BaCdBiBr (P4/nmm)

This crystal was derived from BaMgBiF (P4/nmm; itself a constructed crystal) by replacing Mg by Cd, then replacing F by Br.

How was it computed?
Structure relaxed by PBEsol in the program GPAW. Also run on that structure: the hybrid HSE06 (VASP). Relaxed separately: r2SCAN (VASP).

Computing times, on virtual CPUs of a shared Intel Xeon server
Method | k-points | One run
PBEsol (GPAW) | 8×8×4 | 3.6 min on 2 CPUs
r2SCAN (VASP) | 8×8×4 | not given
TASK (VASP) | 8×8×4 | not given
HSE06 (VASP) | 8×8×4 | not given
One run is the wall time to compute the 8-atom cell from scratch, at fixed geometry with those k-points, plus any analysis of its bands, orbitals and charges, which differs between methods. HSE06 (VASP) takes its exact exchange from every second k-point along each axis.

PBEsol: This metal's shear constants change too much with the k-mesh or smearing to give. The formation energy's elemental references include the Br2 molecule. HSE06 tends to make a metal's bands too wide and its moments too large, so a GGA is often nearer to measurement. The density of states is a broadened average over interpolated bands, and can be 20% or more from the value at the Fermi level itself.

Where are the atoms?
{"space_group": "P4/nmm (No. 129, origin choice 1)", "abc_angstrom": [4.94, 4.94, 10.26], "angles": [90, 90, 90], "sites": [["Br", "2b", 0, 0, 0.5], ["Cd", "2a", 0, 0, 0], ["Ba", "2c", 0.5, 0, 0.3008], ["Bi", "2c", 0, 0.5, 0.1743]]}

What does the calculation predict?
Property | PBEsol | HSE06 | r2SCAN
Formation energy (eV/atom) | −1.138 | n/a | n/a
Volume per atom (Å³) | 31.29 | n/a | 33.07
Bulk modulus (GPa) | 30 | n/a | 29
Density of states at E_F (states/eV per atom) | 0.14 | 0.08 | 0.11
Highest phonon at Γ (cm⁻¹) | 143 | n/a | 145

It has no band gap in PBEsol. It has none in HSE06 either. The machine-learned potential SevenNet-l3i5 has no result, as it relaxes the crystal to another structure.

What is known of its stability?
At 0 K, PBEsol finds no imaginary vibration at the zone centre.